Relaxed surfaces of InCZr3 (Pm-3m)

Miller indices refer to the conventional cell with roughly a = 4.6 Å. A slab's termination, or an adsorbate's site, needn't be the most stable one. Unless it was free, the lattice is the bulk crystal's, which may come from another functional.

A (100) slab (2 C, 2 In and 6 Zr atoms), relaxed in RPBE with the first 5 atoms held:
10
Lattice="4.6025 0 0 0 4.6025 0 0 0 21.9038" pbc="T T F"
In 0 0 6.328
Zr 2.301 2.301 6.335
Zr 2.301 0 8.551
Zr 0 2.301 8.551
C 2.301 2.301 8.551
Zr 2.301 2.301 10.82
In 0 0 10.866
Zr 2.301 0 13.03
Zr 0 2.301 13.03
C 2.301 2.301 13.28

A (100) slab with H added as an adsorbate (4 C, 1 H, 4 In and 12 Zr atoms), relaxed in RPBE with the first 10 atoms held:
21
Lattice="4.6025 4.6025 0 -4.6025 4.6025 0 0 0 21.9038" pbc="T T F"
In 0 0 6.328
Zr -2.301 2.301 6.335
Zr 2.301 2.301 6.335
In 0 4.603 6.328
C -2.301 2.301 8.551
Zr 0 2.301 8.551
C 2.301 2.301 8.551
Zr -2.301 4.603 8.551
Zr 2.301 4.603 8.551
Zr 0 6.904 8.551
In 0 0 10.797
Zr -2.301 2.301 10.827
Zr 2.301 2.301 10.827
In 0 4.603 10.862
Zr 0 2.291 13.008
Zr -2.311 4.603 13.008
Zr 2.311 4.603 13.008
Zr 0 6.914 13.008
C -2.301 2.301 13.303
C 2.301 2.301 13.303
H 0 0 13.745

A (100) slab with H added as an adsorbate (4 C, 1 H, 4 In and 12 Zr atoms), relaxed in RPBE with the first 10 atoms held:
21
Lattice="4.6025 4.6025 0 -4.6025 4.6025 0 0 0 21.9038" pbc="T T F"
In 0 0 6.328
Zr -2.301 2.301 6.335
Zr 2.301 2.301 6.335
In 0 4.603 6.328
C -2.301 2.301 8.551
Zr 0 2.301 8.551
C 2.301 2.301 8.551
Zr -2.301 4.603 8.551
Zr 2.301 4.603 8.551
Zr 0 6.904 8.551
In 0.004 0.004 10.838
Zr 2.304 2.304 10.841
In 0.003 4.605 10.849
Zr 2.298 6.901 10.808
Zr -0.042 2.309 12.981
Zr -2.294 4.56 12.981
Zr 2.327 4.628 12.976
Zr 0.026 6.93 12.976
C -2.293 2.31 13.251
C 2.335 2.335 13.366
H 1.781 1.781 14.23
